Relaxed structures: P4/mmm NbIr(110) on I4/mcm Co2B(101)

3 cells of NbIr(110) on 3 of Co2B(101), with [1-10] along [1-1-1]; the film is strained by +4.6% and −2.0% in the plane and −1.4% along its normal. The learned potential PET-MAD placed the film on the substrate, for up to three pairs of terminations. DFT then relaxed up to 6 Å on each side of the interface, with the rest of the substrate held and the rest of the film rigid, and the same atoms of each slab alone.

The interface (21 B, 42 Co, 18 Ir and 18 Nb atoms), relaxed in r2SCAN+rVV10:
99
Lattice="4.0712 0 0 -0.7537 11.7545 0 0 0 35.84" pbc="T T F"
Co 2.08 3.617 6.873
Co 3.186 7.536 6.873
Co 0.221 11.454 6.873
B 2.011 1.522 7.135
B 3.117 5.44 7.135
B 0.151 9.358 7.135
Co -0.025 2.024 7.397
Co 1.081 5.943 7.397
Co 2.187 9.861 7.397
Co 2.941 0.182 8.479
Co -0.025 4.101 8.479
Co 1.081 8.019 8.479
B 0.905 0.685 8.741
B 2.011 4.603 8.741
B 3.117 8.521 8.741
Co 1.942 2.508 9.003
Co 3.047 6.426 9.003
Co 0.082 10.344 9.003
Co 3.94 1.944 10.085
Co 0.974 5.862 10.085
Co 2.08 9.78 10.085
B 0.905 3.766 10.347
B 2.011 7.684 10.347
B 3.117 11.602 10.347
Co 1.835 0.351 10.608
Co 2.941 4.269 10.608
Co -0.025 8.187 10.608
Co 1.835 2.427 11.691
Co 2.941 6.345 11.691
Co -0.025 10.263 11.691
B 3.87 2.929 11.952
B 0.905 6.847 11.952
B 2.011 10.766 11.952
Co 3.801 0.834 12.214
Co 0.836 4.752 12.214
Co 1.942 8.67 12.214
Co 1.724 0.269 13.322
Co 2.828 4.172 13.291
Co -0.123 8.132 13.294
B -0.205 6.016 13.529
B 2.746 2.088 13.588
B 0.924 9.941 13.583
Co 0.703 2.58 13.83
Co 1.834 6.526 13.779
Co 2.963 10.448 13.839
Co 0.694 4.678 14.868
Co 1.883 8.612 14.89
Co 3.655 0.753 14.955
B 2.746 5.172 15.131
B 1.583 1.273 15.224
B -0.154 9.094 15.246
Co -0.252 7.02 15.387
Co 2.612 3.099 15.453
Co 0.864 10.928 15.495
Co 1.723 6.486 16.309
Co 0.515 2.578 16.597
Co 2.876 10.372 16.588
B 1.61 4.471 16.709
B 0.481 0.452 16.808
B 2.926 8.222 16.788
Co 3.631 4.91 17.009
Co 0.953 8.737 17.047
Co 2.453 0.99 17.053
Nb 2.161 3.099 18.581
Nb 1.798 6.628 18.626
Nb 1.254 10.773 18.64
Ir 0.21 1.171 18.815
Ir 3.245 8.929 18.805
Ir -0.138 5.036 19.355
Ir 2.147 1.064 20.767
Ir 1.423 8.944 20.808
Nb -0.655 10.918 20.84
Nb 0.01 2.932 20.908
Nb -0.411 7.115 20.89
Ir 1.898 4.934 20.971
Ir 0.057 1.057 22.841
Nb 1.435 10.864 22.843
Nb 1.972 3.01 22.922
Ir -0.2 5.002 22.906
Nb 1.656 6.949 22.902
Ir -0.53 8.96 22.853
Ir 2.064 1.075 24.86
Nb -0.105 3.057 24.863
Ir 1.813 4.993 24.86
Nb -0.356 6.975 24.863
Ir 1.562 8.911 24.86
Nb -0.607 10.894 24.863
Ir 0.032 1.049 26.868
Nb 1.911 2.98 26.883
Ir -0.219 4.968 26.868
Nb 1.66 6.898 26.883
Ir -0.47 8.886 26.868
Nb 1.409 10.816 26.883
Ir 2.111 1.042 28.783
Ir 1.86 4.961 28.783
Ir 1.608 8.879 28.783
Nb -0.182 3.32 28.908
Nb -0.434 7.238 28.908
Nb -0.685 11.156 28.908

The strained slab of P4/mmm NbIr(110) alone (18 Ir and 18 Nb atoms), relaxed in r2SCAN+rVV10:
36
Lattice="4.0712 0 0 -0.7537 11.7545 0 0 0 24" pbc="T T F"
Nb 1.834 3.301 7.029
Nb 1.582 7.219 7.029
Nb 1.331 11.137 7.029
Ir 0.042 0.997 7.12
Ir -0.209 4.915 7.12
Ir -0.46 8.833 7.12
Ir 2.049 1.133 9.014
Nb -0.124 3.042 9.03
Ir 1.798 5.051 9.014
Nb -0.375 6.96 9.03
Ir 1.546 8.969 9.014
Nb -0.626 10.878 9.03
Ir 0.017 1.119 11.008
Nb 1.931 3.089 11.006
Ir -0.234 5.037 11.008
Nb 1.679 7.007 11.006
Ir -0.486 8.956 11.008
Nb 1.428 10.925 11.006
Ir 2.051 1.116 12.997
Nb -0.118 3.098 13
Ir 1.799 5.034 12.997
Nb -0.369 7.016 13
Ir 1.548 8.952 12.997
Nb -0.62 10.935 13
Ir 0.019 1.091 15.004
Nb 1.898 3.021 15.02
Ir -0.232 5.009 15.004
Nb 1.647 6.939 15.02
Ir -0.484 8.927 15.004
Nb 1.396 10.858 15.02
Ir 2.098 1.084 16.92
Ir 1.846 5.002 16.92
Ir 1.595 8.92 16.92
Nb -0.196 3.361 17.044
Nb -0.447 7.279 17.044
Nb -0.698 11.197 17.044
